Relaxed structures from a DFT study of the ligand transfer F* + HCl → Cl* + HF, which hands Cl to a top Hf atom (originally bonded to 6 F) on amorphous HfF4

They can include metastable forms and reference structures, such as a clean host or a free molecule. Learned potentials proposed many of the starting structures, and made any amorphous part.

A slab (84 F and 21 Hf atoms), relaxed in r2SCAN+rVV10 with the first 41 atoms held:
105
Lattice="11.8 0 0 0 11.8 0 0 0 25" pbc="T T F"
F 5.717 9.584 6
F 1.492 7.548 6.907
F 9.397 2.659 7.144
F 1.214 11.111 7.293
F 5.964 4.958 7.647
F 2.848 3.16 7.697
F 9.274 11.02 7.718
F 5.382 11.571 7.737
F 3.58 6.214 7.822
F 3.494 8.928 7.803
Hf 5.394 9.531 7.841
F 5.854 7.575 8.051
F 11.416 1.073 8.326
F 5.754 2.096 8.572
F 0.294 3.442 8.555
F 7.288 9.639 8.612
F 8.407 6.707 8.658
Hf 2.073 7.484 8.687
Hf 10.201 2.698 8.822
F 10.072 4.825 8.817
F 11.653 7.276 8.796
F 3.118 0.094 8.944
F 1.584 5.478 9.087
Hf 5.205 5.897 9.073
Hf 1.021 11.507 9.11
F 1.482 9.423 9.271
Hf 2.189 3.504 9.42
Hf 8.826 10.73 9.517
Hf 5.036 0.693 9.615
F 9.318 0.978 9.594
F 9.474 8.8 9.646
Hf 9.971 6.732 9.745
F 4.931 10.3 9.732
F 11.016 10.793 9.744
F 8.427 3.249 9.844
F 3.878 7.447 9.807
F 1.375 1.622 9.867
F 7.02 11.754 9.894
F 3.743 4.77 10.005
F 3.712 2.307 10.123
F 6.196 4.356 10.172
F 6.274 6.848 10.533
F 10.862 2.771 10.877
F 1.663 7.325 10.863
F 10.911 5.329 10.997
F 1.721 11.215 11.131
F 6.022 1.929 11.168
F 11.093 7.774 11.231
F 1.29 3.806 11.306
F 8.682 6.654 11.333
F 4.147 0.241 11.475
Hf 7.342 3.405 11.541
F 7.391 8.911 11.527
F 9.024 11.045 11.599
F 8.412 1.656 12.018
F 11.289 0.402 12.116
F 9.148 4.092 12.214
F 6.875 5.18 12.38
Hf 11.332 3.987 12.484
Hf 6.969 7.291 12.49
F 2.308 9.228 12.5
F 4.937 7.17 12.646
Hf 0.804 7.776 12.627
F 0.621 5.713 12.829
F 11.579 9.575 12.813
Hf 2.888 11.155 12.793
F 4.638 10.105 12.868
F 2.371 1.364 13.038
Hf 9.674 0.488 13.117
F 4.183 4.454 13.289
F 10.512 2.385 13.457
F 6.79 2.955 13.503
F 2.517 6.929 13.54
F 10.863 7.351 13.634
F 1.105 3.383 13.748
F 4.608 1.494 13.805
F 8.458 6.966 13.862
F 6.681 8.818 13.923
F 9.487 10.427 14.033
F 6.556 11.541 13.963
F 1.274 11.062 14.072
F 10.439 4.864 14.201
Hf 3.085 2.899 14.316
F 6.14 6.241 14.476
Hf 4.167 6.267 14.526
F 8.375 1.225 14.615
F 0.951 8.532 14.678
F 10.938 0.281 14.781
F 3.577 11.006 14.787
F 4.248 8.389 14.867
Hf 5.423 10.075 14.904
Hf 11.414 10.07 14.903
Hf 6.373 1.655 15.05
F 2.787 4.742 15.165
Hf 9.964 6.53 15.315
F 4.899 3.105 15.452
F 10.159 8.564 15.699
F 2.492 1.954 15.811
F 5.515 0.126 16.066
F 11.541 6.232 16.301
F 8.601 5.907 16.45
F 4.264 6.352 16.397
F 6.223 9.45 16.486
F 7.112 2.332 16.626
F 0.167 10.39 16.662

A slab (1 Cl, 84 F, 1 H and 21 Hf atoms), relaxed in r2SCAN+rVV10 with the first 41 atoms held:
107
Lattice="11.8 0 0 0 11.8 0 0 0 25" pbc="T T F"
F 5.717 9.584 6
F 1.492 7.548 6.907
F 9.397 2.659 7.144
F 1.214 11.111 7.293
F 5.964 4.958 7.647
F 2.848 3.16 7.697
F 9.274 11.02 7.718
F 5.382 11.571 7.737
F 3.58 6.214 7.822
F 3.494 8.928 7.803
Hf 5.394 9.531 7.841
F 5.854 7.575 8.051
F 11.416 1.073 8.326
F 5.754 2.096 8.572
F 0.294 3.442 8.555
F 7.288 9.639 8.612
F 8.407 6.707 8.658
Hf 2.073 7.484 8.687
Hf 10.201 2.698 8.822
F 10.072 4.825 8.817
F 11.653 7.276 8.796
F 3.118 0.094 8.944
F 1.584 5.478 9.087
Hf 5.205 5.897 9.073
Hf 1.021 11.507 9.11
F 1.482 9.423 9.271
Hf 2.189 3.504 9.42
Hf 8.826 10.73 9.517
Hf 5.036 0.693 9.615
F 9.318 0.978 9.594
F 9.474 8.8 9.646
Hf 9.971 6.732 9.745
F 4.931 10.3 9.732
F 11.016 10.793 9.744
F 8.427 3.249 9.844
F 3.878 7.447 9.807
F 1.375 1.622 9.867
F 7.02 11.754 9.894
F 3.743 4.77 10.005
F 3.712 2.307 10.123
F 6.196 4.356 10.172
F 6.271 6.863 10.512
F 10.86 2.756 10.872
F 1.65 7.373 10.866
F 10.902 5.309 10.993
F 1.701 11.218 11.126
F 6.038 1.947 11.173
F 1.319 3.744 11.307
F 8.664 6.657 11.316
F 11.059 7.728 11.289
F 7.371 8.95 11.438
F 4.128 0.25 11.484
Hf 7.361 3.428 11.553
F 9.022 11.061 11.597
F 8.423 1.677 12.035
F 11.301 0.348 12.132
F 9.168 4.102 12.255
F 6.888 5.222 12.373
Hf 6.956 7.345 12.436
Hf 11.377 3.978 12.475
F 2.27 9.235 12.512
F 4.913 7.207 12.619
F 0.745 5.69 12.702
Hf 0.796 7.75 12.662
Hf 2.836 11.17 12.792
F 11.491 9.497 12.869
F 4.604 10.119 12.867
Hf 9.684 0.494 13.124
F 2.391 1.37 13.096
F 4.237 4.507 13.316
F 10.579 2.36 13.441
F 6.807 2.999 13.512
F 2.528 6.963 13.615
F 4.64 1.565 13.833
F 1.183 3.415 13.756
F 8.486 7.223 13.779
F 10.961 7.155 13.765
F 6.659 8.924 13.824
F 6.543 11.619 13.904
F 9.428 10.46 14.045
F 1.24 11.044 14.061
F 10.683 4.817 14.206
Hf 3.125 2.942 14.35
F 6.204 6.397 14.426
Hf 4.217 6.311 14.514
F 8.391 1.263 14.633
F 0.954 8.548 14.703
F 10.921 0.262 14.805
Hf 5.426 10.154 14.832
F 3.578 11.067 14.777
F 4.289 8.445 14.896
Hf 11.361 10.036 14.937
Hf 6.412 1.717 15.068
F 2.849 4.795 15.199
Hf 9.743 6.387 15.261
F 8.462 4.986 15.386
F 4.955 3.168 15.484
F 10.139 8.538 15.605
F 2.552 2.012 15.86
F 5.56 0.126 16.045
F 4.417 6.375 16.384
F 6.371 9.466 16.376
F 7.108 2.283 16.705
F 10.944 6.085 16.678
F 0.129 10.363 16.694
H 7.348 8.217 16.778
Cl 8.055 7.214 17.262

A slab (1 Cl, 84 F, 1 H and 21 Hf atoms), relaxed in r2SCAN+rVV10 with the first 41 atoms held:
107
Lattice="11.8 0 0 0 11.8 0 0 0 25" pbc="T T F"
F 5.717 9.584 6
F 1.492 7.548 6.907
F 9.397 2.659 7.144
F 1.214 11.111 7.293
F 5.964 4.958 7.647
F 2.848 3.16 7.697
F 9.274 11.02 7.718
F 5.382 11.571 7.737
F 3.58 6.214 7.822
F 3.494 8.928 7.803
Hf 5.394 9.531 7.841
F 5.854 7.575 8.051
F 11.416 1.073 8.326
F 5.754 2.096 8.572
F 0.294 3.442 8.555
F 7.288 9.639 8.612
F 8.407 6.707 8.658
Hf 2.073 7.484 8.687
Hf 10.201 2.698 8.822
F 10.072 4.825 8.817
F 11.653 7.276 8.796
F 3.118 0.094 8.944
F 1.584 5.478 9.087
Hf 5.205 5.897 9.073
Hf 1.021 11.507 9.11
F 1.482 9.423 9.271
Hf 2.189 3.504 9.42
Hf 8.826 10.73 9.517
Hf 5.036 0.693 9.615
F 9.318 0.978 9.594
F 9.474 8.8 9.646
Hf 9.971 6.732 9.745
F 4.931 10.3 9.732
F 11.016 10.793 9.744
F 8.427 3.249 9.844
F 3.878 7.447 9.807
F 1.375 1.622 9.867
F 7.02 11.754 9.894
F 3.743 4.77 10.005
F 3.712 2.307 10.123
F 6.196 4.356 10.172
F 6.277 6.855 10.53
F 10.862 2.76 10.883
F 1.664 7.298 10.856
F 10.91 5.328 10.999
F 1.72 11.219 11.114
F 6.025 1.932 11.168
F 11.101 7.776 11.23
F 1.281 3.813 11.305
F 8.69 6.677 11.341
F 4.176 0.223 11.476
Hf 7.341 3.407 11.546
F 7.387 8.928 11.536
F 9.029 11.049 11.598
F 8.415 1.654 12.02
F 11.298 0.396 12.147
F 9.154 4.09 12.211
F 6.894 5.192 12.375
Hf 11.319 3.979 12.487
Hf 6.957 7.31 12.498
F 2.3 9.217 12.463
F 4.93 7.125 12.634
Hf 0.814 7.758 12.617
F 11.588 9.572 12.814
Hf 2.899 11.144 12.768
F 0.599 5.705 12.85
F 4.61 10.07 12.92
F 2.38 1.359 13.011
Hf 9.668 0.481 13.125
F 4.187 4.431 13.286
F 10.493 2.38 13.477
F 6.812 2.964 13.513
F 2.525 6.899 13.507
F 10.863 7.379 13.643
F 4.628 1.566 13.748
F 1.084 3.361 13.742
F 8.45 7.006 13.88
F 6.592 8.808 13.926
F 9.503 10.406 14.015
F 1.275 11.059 14.036
F 6.456 11.516 14.016
F 10.412 4.876 14.205
Hf 3.072 2.88 14.308
Hf 4.167 6.232 14.511
F 6.139 6.214 14.48
F 8.342 1.161 14.607
F 0.99 8.518 14.651
F 3.573 11.152 14.737
F 10.931 0.254 14.816
F 4.234 8.344 14.853
Hf 11.439 10.055 14.868
Hf 6.348 1.65 15.048
Hf 5.355 10.057 15.01
F 2.763 4.727 15.144
Hf 9.961 6.547 15.315
F 4.858 3.084 15.482
F 10.217 8.585 15.737
F 2.464 1.915 15.789
F 5.487 0.181 16.126
F 11.547 6.233 16.285
F 4.258 6.317 16.387
F 6.524 9.554 16.404
F 8.61 5.984 16.493
F 7.139 2.393 16.573
F 0.432 10.354 16.569
H 2.517 10.179 16.984
Cl 3.696 9.828 17.389

A slab (1 Cl, 84 F, 1 H and 21 Hf atoms), relaxed in r2SCAN+rVV10 with the first 41 atoms held:
107
Lattice="11.8 0 0 0 11.8 0 0 0 25" pbc="T T F"
F 5.717 9.584 6
F 1.492 7.548 6.907
F 9.397 2.659 7.144
F 1.214 11.111 7.293
F 5.964 4.958 7.647
F 2.848 3.16 7.697
F 9.274 11.02 7.718
F 5.382 11.571 7.737
F 3.58 6.214 7.822
F 3.494 8.928 7.803
Hf 5.394 9.531 7.841
F 5.854 7.575 8.051
F 11.416 1.073 8.326
F 5.754 2.096 8.572
F 0.294 3.442 8.555
F 7.288 9.639 8.612
F 8.407 6.707 8.658
Hf 2.073 7.484 8.687
Hf 10.201 2.698 8.822
F 10.072 4.825 8.817
F 11.653 7.276 8.796
F 3.118 0.094 8.944
F 1.584 5.478 9.087
Hf 5.205 5.897 9.073
Hf 1.021 11.507 9.11
F 1.482 9.423 9.271
Hf 2.189 3.504 9.42
Hf 8.826 10.73 9.517
Hf 5.036 0.693 9.615
F 9.318 0.978 9.594
F 9.474 8.8 9.646
Hf 9.971 6.732 9.745
F 4.931 10.3 9.732
F 11.016 10.793 9.744
F 8.427 3.249 9.844
F 3.878 7.447 9.807
F 1.375 1.622 9.867
F 7.02 11.754 9.894
F 3.743 4.77 10.005
F 3.712 2.307 10.123
F 6.196 4.356 10.172
F 6.269 6.846 10.539
F 10.866 2.775 10.872
F 1.664 7.33 10.871
F 10.912 5.333 11
F 1.719 11.212 11.132
F 6.02 1.927 11.167
F 11.095 7.782 11.228
F 1.296 3.803 11.308
F 8.682 6.653 11.334
F 4.144 0.235 11.477
Hf 7.343 3.403 11.541
F 7.388 8.907 11.537
F 9.018 11.046 11.591
F 8.415 1.657 12.005
F 11.289 0.401 12.099
F 9.149 4.091 12.218
F 6.874 5.178 12.383
Hf 11.34 3.986 12.481
Hf 6.97 7.285 12.496
F 2.306 9.229 12.51
Hf 0.796 7.781 12.635
F 4.936 7.173 12.659
F 0.631 5.711 12.829
F 11.564 9.572 12.839
Hf 2.877 11.157 12.798
F 4.642 10.107 12.88
F 2.372 1.366 13.037
Hf 9.678 0.486 13.107
F 4.18 4.455 13.294
F 10.53 2.381 13.445
F 6.77 2.952 13.497
F 2.514 6.939 13.562
F 10.852 7.323 13.619
F 4.61 1.474 13.818
F 1.116 3.386 13.75
F 8.453 6.95 13.87
F 6.684 8.815 13.934
F 9.481 10.43 14.004
F 6.573 11.532 13.969
F 1.266 11.062 14.068
F 10.448 4.84 14.209
Hf 3.092 2.892 14.322
F 6.136 6.237 14.484
Hf 4.163 6.262 14.533
F 8.38 1.269 14.579
F 0.925 8.528 14.684
F 10.938 0.288 14.775
F 3.574 10.997 14.795
F 4.263 8.392 14.889
Hf 5.421 10.079 14.893
Hf 11.392 10.079 14.934
Hf 6.388 1.65 15.052
F 2.795 4.732 15.179
Hf 9.977 6.51 15.31
F 4.906 3.097 15.452
F 10.169 8.539 15.693
F 2.499 1.937 15.811
F 5.521 0.113 16.066
F 11.551 6.216 16.302
F 4.26 6.354 16.405
F 8.608 5.95 16.474
F 6.267 9.455 16.485
F 7.119 2.347 16.622
F 0.266 10.389 16.651
H 7.941 10.177 17.084
Cl 8.862 11.085 17.115

A slab (1 Cl, 83 F and 21 Hf atoms), relaxed in r2SCAN+rVV10 with the first 41 atoms held:
105
Lattice="11.8 0 0 0 11.8 0 0 0 25" pbc="T T F"
F 5.717 9.584 6
F 1.492 7.548 6.907
F 9.397 2.659 7.144
F 1.214 11.111 7.293
F 5.964 4.958 7.647
F 2.848 3.16 7.697
F 9.274 11.02 7.718
F 5.382 11.571 7.737
F 3.58 6.214 7.822
F 3.494 8.928 7.803
Hf 5.394 9.531 7.841
F 5.854 7.575 8.051
F 11.416 1.073 8.326
F 5.754 2.096 8.572
F 0.294 3.442 8.555
F 7.288 9.639 8.612
F 8.407 6.707 8.658
Hf 2.073 7.484 8.687
Hf 10.201 2.698 8.822
F 10.072 4.825 8.817
F 11.653 7.276 8.796
F 3.118 0.094 8.944
F 1.584 5.478 9.087
Hf 5.205 5.897 9.073
Hf 1.021 11.507 9.11
F 1.482 9.423 9.271
Hf 2.189 3.504 9.42
Hf 8.826 10.73 9.517
Hf 5.036 0.693 9.615
F 9.318 0.978 9.594
F 9.474 8.8 9.646
Hf 9.971 6.732 9.745
F 4.931 10.3 9.732
F 11.016 10.793 9.744
F 8.427 3.249 9.844
F 3.878 7.447 9.807
F 1.375 1.622 9.867
F 7.02 11.754 9.894
F 3.743 4.77 10.005
F 3.712 2.307 10.123
F 6.196 4.356 10.172
F 6.275 6.848 10.534
F 10.864 2.77 10.876
F 1.663 7.326 10.863
F 10.911 5.329 10.995
F 1.72 11.216 11.13
F 6.022 1.928 11.169
F 11.093 7.774 11.231
F 1.292 3.806 11.307
F 8.684 6.656 11.335
F 4.148 0.24 11.475
Hf 7.343 3.404 11.541
F 7.39 8.911 11.535
F 9.024 11.046 11.598
F 8.411 1.656 12.018
F 11.289 0.402 12.118
F 9.149 4.09 12.211
F 6.878 5.18 12.377
Hf 11.332 3.988 12.483
Hf 6.969 7.288 12.494
F 2.307 9.229 12.497
F 4.934 7.175 12.64
Hf 0.803 7.777 12.626
F 0.62 5.714 12.827
F 11.576 9.575 12.812
Hf 2.887 11.156 12.792
F 4.637 10.104 12.869
F 2.373 1.366 13.035
Hf 9.674 0.489 13.118
F 4.185 4.457 13.285
F 10.512 2.386 13.457
F 6.789 2.956 13.503
F 2.515 6.929 13.54
F 10.86 7.353 13.634
F 1.105 3.384 13.749
F 4.609 1.496 13.804
F 8.465 6.965 13.868
F 6.681 8.816 13.93
F 9.484 10.429 14.032
F 6.555 11.54 13.966
F 1.271 11.066 14.068
F 10.436 4.868 14.193
Hf 3.086 2.899 14.315
F 6.143 6.247 14.457
Hf 4.167 6.267 14.519
F 8.373 1.227 14.616
F 0.954 8.539 14.672
F 10.935 0.282 14.784
F 3.573 11.005 14.786
F 4.245 8.386 14.87
Hf 5.421 10.074 14.905
Hf 11.413 10.07 14.902
Hf 6.372 1.656 15.05
F 2.788 4.743 15.162
Hf 9.97 6.53 15.313
F 4.9 3.109 15.449
F 10.157 8.565 15.692
F 2.501 1.944 15.807
F 5.51 0.128 16.065
F 11.608 6.278 16.202
F 4.292 6.335 16.389
F 6.211 9.453 16.493
F 7.107 2.326 16.633
F 0.168 10.384 16.661
Cl 8.393 5.739 16.812
